Relaxed structures from a DFT study of these cases:
- the reaction O-H* + Hf(MeCp)2Me(OMe) → O-Hf(MeCp)2Me* + MeOH (Hf(MeCp)2Me(OMe) = methoxo(methyl)bis(methylcyclopentadienyl)hafnium) at a full inhibitor layer of (dimethylamino)trimethylsilane (bound by SiMe3(NMe2) + H* → SiC3H9* + C2H7N; 2.5 per nm²), less one molecule per cell, on amorphous HfO2 with 6.7 OH per nm²
- the reaction O-H* + Hf(MeCp)2Me(OMe) → O-Hf(MeCp)2(OMe)* + CH4 (Hf(MeCp)2Me(OMe) = methoxo(methyl)bis(methylcyclopentadienyl)hafnium) at a full inhibitor layer of (dimethylamino)trimethylsilane (bound by SiMe3(NMe2) + H* → SiC3H9* + C2H7N; 2.5 per nm²), less one molecule per cell, on amorphous HfO2 with 6.7 OH per nm²
- methoxo(methyl)bis(methylcyclopentadienyl)hafnium adsorbed on a full inhibitor layer of (dimethylamino)trimethylsilane (bound by SiMe3(NMe2) + H* → SiC3H9* + C2H7N; 2.5 per nm²), less one molecule per cell, on amorphous HfO2 with 6.7 OH per nm²
- the reaction O-[C3H9Si]* + Hf(MeCp)2Me(OMe) → O-Hf(MeCp)2(OMe)* + [C3H9Si]Me (Hf(MeCp)2Me(OMe) = methoxo(methyl)bis(methylcyclopentadienyl)hafnium) at a full inhibitor layer of (dimethylamino)trimethylsilane (bound by SiMe3(NMe2) + H* → SiC3H9* + C2H7N; 2.5 per nm²), less one molecule per cell, on amorphous HfO2 with 6.7 OH per nm²
- the reaction O-[C3H9Si]* + Hf(MeCp)2Me(OMe) → O-Hf(MeCp)2(OMe)* + [C3H9Si]Me (Hf(MeCp)2Me(OMe) = methoxo(methyl)bis(methylcyclopentadienyl)hafnium) at a full inhibitor layer of (dimethylamino)trimethylsilane (bound by SiMe3(NMe2) + H* → SiC3H9* + C2H7N; 2.5 per nm²) on amorphous HfO2 with 6.7 OH per nm²
- the reaction O-H* + Hf(MeCp)2Me(OMe) → O-Hf(MeCp)2Me* + MeOH (Hf(MeCp)2Me(OMe) = methoxo(methyl)bis(methylcyclopentadienyl)hafnium) at a full inhibitor layer of (dimethylamino)trimethylsilane (bound by SiMe3(NMe2) + H* → SiC3H9* + C2H7N; 2.5 per nm²) on amorphous HfO2 with 6.7 OH per nm²
- methoxo(methyl)bis(methylcyclopentadienyl)hafnium adsorbed on a full inhibitor layer of (dimethylamino)trimethylsilane (bound by SiMe3(NMe2) + H* → SiC3H9* + C2H7N; 2.5 per nm²) on amorphous HfO2 with 6.7 OH per nm²
- the reaction O-H* + Hf(MeCp)2Me(OMe) → O-Hf(MeCp)2(OMe)* + CH4 (Hf(MeCp)2Me(OMe) = methoxo(methyl)bis(methylcyclopentadienyl)hafnium) at a full inhibitor layer of (dimethylamino)trimethylsilane (bound by SiMe3(NMe2) + H* → SiC3H9* + C2H7N; 2.5 per nm²) on amorphous HfO2 with 6.7 OH per nm²

They can include metastable forms and reference structures, such as a clean host or a free molecule. Learned potentials proposed many of the starting structures, and made any amorphous part.

A slab (C19H46Hf29O64Si2), relaxed in r2SCAN+rVV10 with the first 49 atoms held:
160
Lattice="11.0452 0 0 -0.3012 10.8186 0 0 0 32.5" pbc="T T F"
H 3.936 6.808 6
O 4.147 7.473 6.655
H 0.503 1.544 7.021
H 2.618 3.776 7.005
O 1.034 0.885 7.479
O 1.971 3.436 7.627
H 6.892 8.544 7.691
O 1.544 9.102 7.869
O 9.528 8.735 8.066
Hf 3.057 7.979 8.209
H 4.377 10.627 8.22
O 2.018 6.307 8.3
O 4.565 9.685 8.312
O 6.901 8.257 8.61
Hf -0.088 9.996 8.559
O 10.165 4.413 8.75
Hf 2.333 1.742 8.914
O 4.261 1.958 8.916
Hf 1.026 4.792 8.981
H 6.879 6.044 8.958
O 9.872 0.572 9.287
O 6.962 5.309 9.578
O 7.571 2.533 9.751
Hf 8.725 8.243 9.782
O 1.72 0.124 9.932
Hf 5.617 9.168 10.042
O 1.548 3.061 10.13
Hf 8.717 4.309 10.109
O 3.958 7.954 10.117
Hf 5.618 2.347 10.356
O 9.403 6.454 10.389
O 10.53 9.066 10.431
O 5.564 0.263 10.567
Hf 8.797 1.012 10.78
O 7.66 9.826 10.836
O 0.983 5.385 10.872
O 5.046 4.194 10.951
O 6.887 7.56 10.973
O 9.74 2.813 11.216
Hf 6.206 5.764 11.69
O 1.466 8.172 11.661
Hf 0.733 10.249 11.7
Hf -0.152 6.857 11.828
Hf 0.517 3.438 11.92
O 7.726 4.499 11.956
O 4.279 2.079 12.061
O 6.846 1.814 12.203
Hf 3.387 7.977 12.179
O 5.192 9.052 12.168
O 9.965 0.183 12.266
O 0.998 1.492 12.346
O 4.183 6.128 12.352
Hf 5.171 0.305 12.643
O 10.281 5.042 12.597
O 2.785 10.195 12.575
Hf 7.381 8.695 12.75
Hf 4.042 3.954 12.82
O 9.404 8.108 12.798
O 2.066 4.031 13.146
O 6.757 6.889 13.48
O 6.712 10.466 13.47
Hf 7.471 3.158 13.582
O 5.803 4.324 13.625
O 0.443 9.908 13.73
O 0.374 6.876 13.918
Hf 10.789 1.069 13.993
O -0.053 3.156 14.203
O 2.998 8.096 14.238
O 8.857 1.759 14.311
Hf 10.223 5.15 14.582
O 4.215 10.8 14.566
O 3.839 2.751 14.756
Hf 10.141 8.61 14.75
Hf 2.25 10.072 14.762
O 6.471 1.87 14.925
O 8.286 4.683 14.857
O 7.921 8.774 14.863
Hf 7.894 0.169 15.137
O 1.565 1.224 15.066
Hf 1.875 3.351 15.1
H 5.743 4.891 15.058
O 3.211 5.203 15.167
Hf 7.433 6.679 15.391
Hf 1.904 6.8 15.356
O 9.61 10.535 15.391
O 9.47 6.842 15.611
O 0.746 5.024 15.814
Hf 4.805 1.477 15.896
O 0.985 8.636 15.864
O 5.853 5.358 15.955
O 3.111 10.81 16.705
O 6.768 0.235 16.887
Hf 4.154 4.898 17.016
O 6.791 7.531 17.074
H 6.817 8.489 17.147
O 2.59 3.419 17.161
O 2.871 6.63 17.195
H 10.726 2.118 17.259
H 8.441 2.685 17.276
O 5.179 2.997 17.337
H 2.818 0.122 17.449
H 0.871 0.86 17.5
H 6.12 3.171 17.454
C 0.421 1.738 17.968
H 2.772 7.065 18.043
H 9.323 10.431 18.04
H 4.641 8.194 18.215
C 8.128 2.389 18.284
H 0.272 5.07 18.334
Si 7.404 0.646 18.374
Si 1.658 3.028 18.494
H 1.966 8.826 18.638
H 8.193 9.225 18.636
H 7.425 3.139 18.654
C 8.494 10.269 18.734
H 10.919 1.403 18.852
H 9.002 2.48 18.93
O 4.522 5.384 18.872
C 0.799 4.547 19.135
C 4.626 8.289 19.291
H 5.395 1.528 19.41
C 6.048 0.684 19.637
H 3.176 1.346 19.557
H 1.534 5.222 19.583
H 5.141 10.6 19.638
C 2.055 8.505 19.68
H 8.879 10.412 19.748
C 2.739 2.31 19.826
H 7.61 5.151 19.758
H 1.521 7.553 19.78
H 6.796 8.21 19.756
H 0.078 4.284 19.915
H 3.55 3.002 20.063
C 5.782 8.29 20.11
C 3.488 8.423 20.115
H 1.512 9.232 20.289
H 5.846 3.217 20.404
H 6.446 0.827 20.645
H 2.148 2.164 20.736
C 7.055 5.07 20.682
Hf 4.777 6.15 20.659
C 6.119 4.056 21.021
O 3.075 5.618 21.447
C 3.95 8.514 21.455
C 5.356 8.461 21.453
C 7.096 5.986 21.748
H 7.705 6.875 21.792
H 1.527 6.82 22.097
C 5.588 4.34 22.298
H 1.284 5.072 22.273
C 2.032 5.872 22.329
H 5.989 8.528 22.323
H 3.32 8.613 22.328
H 3.892 3.029 22.402
C 6.171 5.556 22.732
C 4.617 3.505 23.063
H 2.386 5.929 23.367
H 5.141 2.716 23.609
H 5.959 6.051 23.67
H 4.068 4.104 23.79

A slab (C20H50Hf29O64Si2), relaxed in r2SCAN+rVV10 with the first 49 atoms held:
165
Lattice="11.0452 0 0 -0.3012 10.8186 0 0 0 32.5" pbc="T T F"
H 3.936 6.808 6
O 4.147 7.473 6.655
H 0.503 1.544 7.021
H 2.618 3.776 7.005
O 1.034 0.885 7.479
O 1.971 3.436 7.627
H 6.892 8.544 7.691
O 1.544 9.102 7.869
O 9.528 8.735 8.066
Hf 3.057 7.979 8.209
H 4.377 10.627 8.22
O 2.018 6.307 8.3
O 4.565 9.685 8.312
O 6.901 8.257 8.61
Hf -0.088 9.996 8.559
O 10.165 4.413 8.75
Hf 2.333 1.742 8.914
O 4.261 1.958 8.916
Hf 1.026 4.792 8.981
H 6.879 6.044 8.958
O 9.872 0.572 9.287
O 6.962 5.309 9.578
O 7.571 2.533 9.751
Hf 8.725 8.243 9.782
O 1.72 0.124 9.932
Hf 5.617 9.168 10.042
O 1.548 3.061 10.13
Hf 8.717 4.309 10.109
O 3.958 7.954 10.117
Hf 5.618 2.347 10.356
O 9.403 6.454 10.389
O 10.53 9.066 10.431
O 5.564 0.263 10.567
Hf 8.797 1.012 10.78
O 7.66 9.826 10.836
O 0.983 5.385 10.872
O 5.046 4.194 10.951
O 6.887 7.56 10.973
O 9.74 2.813 11.216
Hf 6.206 5.764 11.69
O 1.466 8.172 11.661
Hf 0.733 10.249 11.7
Hf -0.152 6.857 11.828
Hf 0.517 3.438 11.92
O 7.726 4.499 11.956
O 4.279 2.079 12.061
O 6.846 1.814 12.203
Hf 3.387 7.977 12.179
O 5.192 9.052 12.168
O 9.961 0.181 12.268
O 0.994 1.494 12.353
O 4.181 6.124 12.351
O 2.78 10.185 12.547
Hf 5.165 0.303 12.63
O 10.289 5.042 12.6
Hf 7.382 8.694 12.748
Hf 4.041 3.953 12.824
O 9.406 8.104 12.801
O 2.069 4.013 13.154
O 6.754 6.892 13.472
O 6.708 10.466 13.483
Hf 7.487 3.152 13.588
O 5.812 4.32 13.609
O 0.439 9.918 13.732
O 0.388 6.878 13.92
Hf 10.784 1.073 13.997
O -0.054 3.162 14.217
O 3 8.113 14.243
O 8.858 1.748 14.292
O 4.456 0.07 14.519
Hf 10.248 5.157 14.585
Hf 2.25 10.084 14.747
O 3.87 2.8 14.82
O 8.299 4.714 14.829
Hf 10.149 8.615 14.752
H 5.773 4.917 14.944
O 7.93 8.765 14.864
O 6.525 1.899 15.011
Hf 7.883 0.157 15.146
O 1.561 1.238 15.079
Hf 1.885 3.348 15.112
O 3.224 5.241 15.138
Hf 7.467 6.687 15.376
Hf 1.908 6.823 15.379
O 9.611 10.534 15.413
O 9.497 6.849 15.63
O 0.769 5.039 15.826
Hf 4.838 1.448 15.942
O 5.871 5.371 15.865
O 0.982 8.645 15.863
O 6.439 0.036 16.652
O 3.097 10.763 16.688
Hf 4.205 4.884 16.914
O 6.843 7.523 17.093
H 5.992 10.017 17.112
O 2.606 3.479 17.157
O 2.949 6.636 17.201
H 0.607 1.267 17.342
O 5.159 2.974 17.401
H 2.5 10.798 17.441
H 10.582 2.656 17.562
H 6.264 6.991 17.653
H 6.034 3.073 17.789
H 9.306 0.262 17.971
C 0.321 2.058 18.04
H 2.933 7.169 18
H 0.098 9.863 18.094
Si 1.772 3.102 18.549
H 9.585 7.726 18.471
H 7.46 8.97 18.556
H 0.521 5.219 18.685
O 4.918 5.513 18.665
C 8.675 0.163 18.843
H 10.932 1.587 18.923
C 0.05 9.277 19
C 10.269 8.145 19.196
C 7.578 9.856 19.167
H 3.242 1.206 19.253
C 1.173 4.664 19.364
H 4.422 8.469 19.436
H 1.992 5.328 19.649
C 2.925 2.163 19.677
H 7.386 7.059 19.665
C 8.525 1.112 19.88
H 9.014 2.072 19.949
H 3.832 2.745 19.854
H 3.042 7.575 20.104
Si 5.101 6.169 20.151
C 4.116 7.765 20.217
C 0.792 9.481 20.185
H 0.608 4.433 20.273
C 6.931 10.13 20.395
H 1.505 10.273 20.368
H 7.442 5.499 20.483
C 6.922 6.462 20.452
C 10.522 7.646 20.496
H 2.453 1.964 20.643
C 7.63 0.589 20.847
Hf 9.412 9.881 20.818
H 6.271 9.455 20.92
H 10.026 6.803 20.957
C 0.447 8.466 21.118
H 0.223 1.511 21.164
H 4.228 8.274 21.179
H 3.426 4.783 21.401
H 7.106 6.966 21.405
H 5.046 4.086 21.498
C 4.487 5.025 21.495
C 10.781 0.785 21.823
H 6.124 1.54 22.038
C 7.184 1.275 22.097
H 7.747 2.194 22.259
H 10.068 1.344 22.44
H 0.508 0.396 22.496
H 4.634 5.494 22.472
H 1.722 7.447 22.508
C 1.014 8.282 22.487
O 8.793 9.095 22.475
H 1.548 9.175 22.815
H 7.313 0.644 22.978
H 6.835 8.954 23.116
H 0.228 8.07 23.214
C 7.866 8.77 23.452
H 7.944 7.712 23.73
H 8.036 9.368 24.356

A slab (C20H50Hf29O64Si2), relaxed in r2SCAN+rVV10 with the first 49 atoms held:
165
Lattice="11.0452 0 0 -0.3012 10.8186 0 0 0 32.5" pbc="T T F"
H 3.936 6.808 6
O 4.147 7.473 6.655
H 0.503 1.544 7.021
H 2.618 3.776 7.005
O 1.034 0.885 7.479
O 1.971 3.436 7.627
H 6.892 8.544 7.691
O 1.544 9.102 7.869
O 9.528 8.735 8.066
Hf 3.057 7.979 8.209
H 4.377 10.627 8.22
O 2.018 6.307 8.3
O 4.565 9.685 8.312
O 6.901 8.257 8.61
Hf -0.088 9.996 8.559
O 10.165 4.413 8.75
Hf 2.333 1.742 8.914
O 4.261 1.958 8.916
Hf 1.026 4.792 8.981
H 6.879 6.044 8.958
O 9.872 0.572 9.287
O 6.962 5.309 9.578
O 7.571 2.533 9.751
Hf 8.725 8.243 9.782
O 1.72 0.124 9.932
Hf 5.617 9.168 10.042
O 1.548 3.061 10.13
Hf 8.717 4.309 10.109
O 3.958 7.954 10.117
Hf 5.618 2.347 10.356
O 9.403 6.454 10.389
O 10.53 9.066 10.431
O 5.564 0.263 10.567
Hf 8.797 1.012 10.78
O 7.66 9.826 10.836
O 0.983 5.385 10.872
O 5.046 4.194 10.951
O 6.887 7.56 10.973
O 9.74 2.813 11.216
Hf 6.206 5.764 11.69
O 1.466 8.172 11.661
Hf 0.733 10.249 11.7
Hf -0.152 6.857 11.828
Hf 0.517 3.438 11.92
O 7.726 4.499 11.956
O 4.279 2.079 12.061
O 6.846 1.814 12.203
Hf 3.387 7.977 12.179
O 5.192 9.052 12.168
O 9.958 0.165 12.263
O 0.984 1.479 12.34
O 4.179 6.112 12.339
O 2.792 10.176 12.542
Hf 5.154 0.299 12.629
O 10.297 5.038 12.597
Hf 7.393 8.7 12.737
Hf 4.037 3.995 12.791
O 9.408 8.093 12.79
O 2.092 3.879 13.155
O 6.745 6.886 13.47
O 6.7 10.462 13.467
Hf 7.483 3.134 13.607
O 5.786 4.267 13.63
O 0.45 9.904 13.731
O 0.379 6.881 13.921
Hf 10.797 1.069 13.991
O -0.062 3.162 14.23
O 3.014 8.103 14.233
O 8.87 1.742 14.252
O 4.438 0.111 14.522
Hf 10.224 5.162 14.582
O 8.278 4.708 14.805
Hf 10.161 8.598 14.761
O 7.952 8.772 14.828
Hf 2.249 10.071 14.758
H 5.808 4.874 14.973
O 3.204 5.175 15.029
Hf 7.918 0.14 15.115
O 1.574 1.228 15.079
O 6.569 1.86 15.079
O 3.916 2.838 15.229
Hf 1.863 3.336 15.154
Hf 7.412 6.708 15.366
Hf 1.938 6.794 15.375
O 9.634 10.532 15.39
O 9.445 6.844 15.631
O 0.754 5.066 15.806
O 5.888 5.318 15.896
O 0.999 8.612 15.864
Hf 4.929 1.31 16.06
O 3.121 10.655 16.701
O 6.248 10.664 16.665
Hf 4.187 4.627 16.819
O 6.526 7.757 16.864
H 6.15 9.708 16.873
O 3.062 6.515 17.117
O 2.375 3.558 17.235
H 10.871 1.914 17.317
H 5.829 7.291 17.34
H 10.19 3.547 17.501
H 2.537 10.658 17.464
O 5.058 2.738 17.583
H 8.553 10.186 17.867
C 10.776 2.769 17.997
H 3.077 6.893 17.998
H 5.521 2.769 18.425
H 7.824 5.836 18.473
H 8.157 1.502 18.643
Si 1.389 3.43 18.559
O 4.786 5.248 18.608
C 9.143 9.7 18.626
H 0.673 5.8 18.733
H 0.155 0.229 18.868
H 10.204 2.429 18.863
H 7.655 4.169 19.03
H 7.893 7.937 19.106
C 10.365 10.157 19.163
H 2.394 1.267 19.272
C 7.542 5.216 19.327
C 8.784 8.511 19.297
H 5.923 10.562 19.26
C 1.145 5.075 19.401
C 7.768 1.313 19.632
H 5.573 7.987 19.57
C 2.236 2.248 19.729
H 2.097 5.484 19.75
Si 5.776 5.527 19.871
C 6.751 0.374 19.962
H 3.22 2.641 20.001
H 8.265 5.407 20.125
C -0.242 9.221 20.136
C 9.819 8.215 20.221
H 1.839 8.776 20.173
H 0.497 4.956 20.275
C 5.476 7.292 20.411
H 1.669 2.098 20.65
C 8.201 1.914 20.83
H 4.452 7.375 20.79
C 1.082 9.228 20.824
H 8.98 2.655 20.932
H 9.857 7.364 20.885
H 5.537 3.322 21.01
Hf 8.584 10.296 20.989
H 1.413 10.239 21.063
H 6.146 7.644 21.198
C 5.365 4.369 21.278
C 6.512 0.445 21.358
H 4.698 9.756 21.5
H 4.321 4.474 21.584
H 1.058 8.65 21.749
H 0.077 1.123 21.764
C 7.433 1.369 21.892
C 5.171 10.515 22.122
H 5.989 4.575 22.152
C 10.445 0.442 22.29
H 8.131 7.047 22.377
O 7.931 9.104 22.371
H 4.694 0.38 22.474
H -0.279 10.493 22.762
H 7.533 1.62 22.937
H 5.605 10.019 22.992
H 9.972 1.015 23.093
C 8.043 7.902 23.062
H 7.161 7.736 23.692
H 8.927 7.907 23.711

A slab (C20H50Hf29O64Si2), relaxed in r2SCAN+rVV10 with the first 49 atoms held:
165
Lattice="11.0452 0 0 -0.3012 10.8186 0 0 0 32.5" pbc="T T F"
H 3.936 6.808 6
O 4.147 7.473 6.655
H 0.503 1.544 7.021
H 2.618 3.776 7.005
O 1.034 0.885 7.479
O 1.971 3.436 7.627
H 6.892 8.544 7.691
O 1.544 9.102 7.869
O 9.528 8.735 8.066
Hf 3.057 7.979 8.209
H 4.377 10.627 8.22
O 2.018 6.307 8.3
O 4.565 9.685 8.312
O 6.901 8.257 8.61
Hf -0.088 9.996 8.559
O 10.165 4.413 8.75
Hf 2.333 1.742 8.914
O 4.261 1.958 8.916
Hf 1.026 4.792 8.981
H 6.879 6.044 8.958
O 9.872 0.572 9.287
O 6.962 5.309 9.578
O 7.571 2.533 9.751
Hf 8.725 8.243 9.782
O 1.72 0.124 9.932
Hf 5.617 9.168 10.042
O 1.548 3.061 10.13
Hf 8.717 4.309 10.109
O 3.958 7.954 10.117
Hf 5.618 2.347 10.356
O 9.403 6.454 10.389
O 10.53 9.066 10.431
O 5.564 0.263 10.567
Hf 8.797 1.012 10.78
O 7.66 9.826 10.836
O 0.983 5.385 10.872
O 5.046 4.194 10.951
O 6.887 7.56 10.973
O 9.74 2.813 11.216
Hf 6.206 5.764 11.69
O 1.466 8.172 11.661
Hf 0.733 10.249 11.7
Hf -0.152 6.857 11.828
Hf 0.517 3.438 11.92
O 7.726 4.499 11.956
O 4.279 2.079 12.061
O 6.846 1.814 12.203
Hf 3.387 7.977 12.179
O 5.192 9.052 12.168
O 9.958 0.172 12.265
O 4.177 6.113 12.34
O 0.988 1.484 12.351
O 2.789 10.171 12.537
Hf 5.167 0.303 12.628
O 10.295 5.041 12.595
Hf 7.381 8.703 12.746
Hf 4.038 3.985 12.794
O 9.399 8.096 12.785
O 2.086 3.913 13.159
O 6.736 6.89 13.469
O 6.694 10.463 13.498
Hf 7.487 3.13 13.608
O 5.794 4.269 13.609
O 0.446 9.913 13.728
O 0.37 6.89 13.92
Hf 10.79 1.068 13.998
O -0.071 3.163 14.225
O 3.006 8.113 14.24
O 8.864 1.73 14.278
O 4.413 0.159 14.497
Hf 10.222 5.164 14.578
Hf 10.149 8.597 14.74
Hf 2.252 10.074 14.745
O 8.28 4.704 14.809
O 7.945 8.766 14.84
H 5.793 4.85 14.952
O 1.558 1.239 15.103
O 6.561 1.879 15.078
Hf 1.859 3.344 15.148
O 3.207 5.223 15.058
Hf 7.913 0.134 15.158
O 3.904 2.871 15.168
Hf 7.406 6.682 15.366
Hf 1.92 6.807 15.39
O 9.634 10.521 15.399
O 9.448 6.846 15.646
O 0.755 5.071 15.788
O 5.879 5.288 15.874
O 0.978 8.629 15.858
Hf 4.909 1.347 16.036
O 3.166 10.624 16.671
O 6.195 10.734 16.675
Hf 4.171 4.688 16.832
O 6.562 7.675 16.896
H 6.088 9.822 17.001
O 2.371 3.555 17.228
O 2.976 6.506 17.18
H 10.35 2.927 17.396
H 5.956 7.17 17.453
H 2.669 10.583 17.492
O 4.983 2.776 17.582
H 8.563 8.926 17.688
H 10.545 4.569 18.023
H 2.972 6.946 18.035
H 10.364 0.303 18.115
H 1.456 0.821 18.086
H 0.798 9.296 18.113
C 10.718 3.514 18.245
H 10.318 7.119 18.154
H 5.509 2.828 18.384
O 4.96 5.373 18.539
C 8.495 9.603 18.526
Si 1.485 3.209 18.582
H 8.04 5.012 18.667
C 9.273 10.762 18.755
C 1.757 1.404 18.961
H 7.776 6.73 18.983
C -0.134 7.487 18.98
C 0.683 8.646 18.965
H 10.109 3.239 19.11
H 2.814 1.214 19.172
C 7.67 5.731 19.407
C 7.568 9.486 19.588
H 6.847 8.692 19.709
H 1.169 1.057 19.812
H 2.017 5.31 19.799
Si 5.91 5.304 19.86
C 9.139 0.517 19.973
H 6.652 2.901 19.999
C 2.076 4.242 20.012
C 1.301 8.755 20.232
H 3.111 4.002 20.263
H 8.317 5.668 20.286
C 0.002 6.885 20.253
H 9.55 1.395 20.448
C 7.773 10.554 20.491
C 6 3.563 20.582
H 10.55 5.982 20.575
Hf 9.853 9.081 20.571
H 1.965 9.543 20.554
H 5.031 3.072 20.703
H 5.11 7.48 20.738
H 1.464 4.044 20.898
C 0.889 7.659 21.035
C 5.188 6.464 21.135
H 4.177 6.144 21.401
H 6.35 0.471 21.529
H 6.454 3.615 21.577
C 7.004 10.803 21.746
H 0.632 0.456 21.779
O 8.861 8.056 21.888
H 5.779 6.512 22.052
C 10.724 10.469 22.128
H 6.796 9.866 22.266
H 7.857 0.635 22.425
C 1.344 7.366 22.428
H 1.773 6.362 22.49
H 9.505 6.212 22.575
H 10.205 0.121 22.681
H 2.108 8.076 22.742
C 8.822 7.036 22.828
H 7.812 6.619 22.908
H 0.259 9.887 22.852
H 0.529 7.415 23.153
H 9.108 7.414 23.818

A slab (C6H30Hf28O63Si2), relaxed in r2SCAN+rVV10 with the first 49 atoms held:
129
Lattice="11.0452 0 0 -0.3012 10.8186 0 0 0 30" pbc="T T F"
H 3.936 6.808 6
O 4.147 7.473 6.655
H 0.503 1.544 7.021
H 2.618 3.776 7.005
O 1.034 0.885 7.479
O 1.971 3.436 7.627
H 6.892 8.544 7.691
O 1.544 9.102 7.87
O 9.528 8.735 8.066
Hf 3.057 7.979 8.209
H 4.377 10.627 8.22
O 2.018 6.307 8.3
O 4.565 9.685 8.312
O 6.901 8.257 8.61
Hf -0.088 9.996 8.559
O 10.165 4.413 8.75
Hf 2.333 1.742 8.914
O 4.261 1.958 8.916
Hf 1.026 4.792 8.981
H 6.879 6.044 8.958
O 9.872 0.572 9.287
O 6.962 5.309 9.578
O 7.571 2.533 9.751
Hf 8.725 8.243 9.782
O 1.72 0.124 9.932
Hf 5.617 9.168 10.042
O 1.548 3.061 10.13
Hf 8.717 4.309 10.109
O 3.958 7.954 10.117
Hf 5.618 2.347 10.356
O 9.403 6.454 10.389
O 10.53 9.066 10.431
O 5.564 0.263 10.567
Hf 8.797 1.012 10.78
O 7.66 9.826 10.836
O 0.983 5.385 10.872
O 5.046 4.194 10.951
O 6.887 7.56 10.973
O 9.74 2.813 11.216
Hf 6.206 5.764 11.69
O 1.466 8.172 11.661
Hf 0.733 10.249 11.7
Hf -0.152 6.857 11.828
Hf 0.517 3.438 11.92
O 7.726 4.499 11.956
O 4.279 2.079 12.061
O 6.846 1.814 12.203
Hf 3.387 7.977 12.179
O 5.192 9.052 12.168
O 9.959 0.169 12.264
O 0.986 1.482 12.341
O 4.177 6.114 12.341
O 2.792 10.179 12.546
Hf 5.161 0.3 12.63
O 10.294 5.041 12.596
Hf 7.387 8.703 12.741
Hf 4.038 3.984 12.794
O 9.406 8.097 12.786
O 2.088 3.91 13.156
O 6.746 6.889 13.469
O 6.697 10.464 13.485
Hf 7.489 3.135 13.603
O 5.795 4.278 13.608
O 0.448 9.908 13.729
O 0.379 6.884 13.92
Hf 10.792 1.068 13.992
O -0.065 3.161 14.22
O 3.007 8.109 14.239
O 8.866 1.736 14.265
O 4.442 0.114 14.523
Hf 10.222 5.163 14.58
Hf 10.151 8.602 14.749
O 8.281 4.702 14.811
O 7.949 8.773 14.83
Hf 2.249 10.079 14.754
H 5.794 4.878 14.932
Hf 7.914 0.141 15.14
O 1.574 1.233 15.07
O 6.563 1.879 15.071
O 3.912 2.856 15.146
Hf 1.862 3.339 15.145
O 3.199 5.209 15.052
Hf 7.412 6.703 15.371
Hf 1.916 6.809 15.379
O 9.631 10.527 15.398
O 9.451 6.847 15.625
O 0.749 5.059 15.804
O 5.873 5.32 15.856
O 0.988 8.625 15.866
Hf 4.91 1.354 16.033
O 3.108 10.7 16.696
O 6.228 10.726 16.688
Hf 4.179 4.706 16.82
O 6.568 7.725 16.889
H 6.118 9.792 16.956
H 10.311 2.985 17.173
O 2.399 3.537 17.223
O 2.991 6.512 17.161
H 0.106 1.445 17.432
H 5.932 7.245 17.434
H 2.512 10.742 17.448
O 5.04 2.814 17.557
C 10.893 2.403 17.895
H 7.643 4.134 17.897
H 3.109 6.974 17.994
H 8.21 5.786 18.169
H 5.57 2.852 18.356
Si 1.365 3.315 18.502
O 4.963 5.46 18.515
H 0.384 5.584 18.537
H 10.226 2.19 18.736
C 7.794 4.901 18.662
C 0.893 4.947 19.263
H 2.53 1.292 19.38
H 8.56 4.54 19.354
Si 6.21 5.348 19.566
H 1.778 5.477 19.624
H 6.662 7.773 19.733
C 2.258 2.276 19.77
H 3.184 2.766 20.083
H 0.227 4.799 20.116
H 5.772 3.011 20.446
C 6.455 6.973 20.447
H 1.643 2.122 20.66
C 5.821 4.028 20.844
H 5.572 7.255 21.026
H 7.302 6.921 21.136
H 4.858 4.232 21.318
H 6.578 4.018 21.633
